Relaxed structures from a DFT study of the gas-phase insertion RhCl3 + SiCl2 → Rh(SiCl3)Cl2

They can include metastable forms and fragments. Learned potentials proposed many of the starting structures.

A free molecule (5 Cl, 1 Rh and 1 Si atoms, singlet), relaxed in ωB97X-D3(BJ):
7
pbc="F F F"
Rh 0.432 1.232 0.854
Cl 0.152 2.35 -0.993
Cl -1.579 1.098 1.677
Cl -1.395 -1.006 -1.366
Si 0.207 -0.707 -0.195
Cl 0.264 -2.084 1.303
Cl 1.919 -0.883 -1.28

A free molecule (5 Cl, 1 Rh and 1 Si atoms, triplet), relaxed in ωB97X-D3(BJ):
7
pbc="F F F"
Rh -1.185 1.025 0.097
Cl -1.718 1.58 -1.959
Cl -0.89 0.668 2.252
Cl 0.028 -2.285 0.728
Si 0.56 -0.483 -0.015
Cl 0.977 -0.73 -1.981
Cl 2.228 0.225 0.877

The reactants' complex (5 Cl, 1 Rh and 1 Si atoms, singlet), relaxed in ωB97X-D3(BJ):
7
pbc="F F F"
Rh -0.623 -0.331 0.178
Cl 0.878 -0.086 -1.467
Cl -0.803 -2.537 0.087
Cl -2.445 -0.047 -1.049
Cl -0.226 2.086 0.477
Si 1.818 1.287 0.183
Cl 1.4 -0.37 1.591
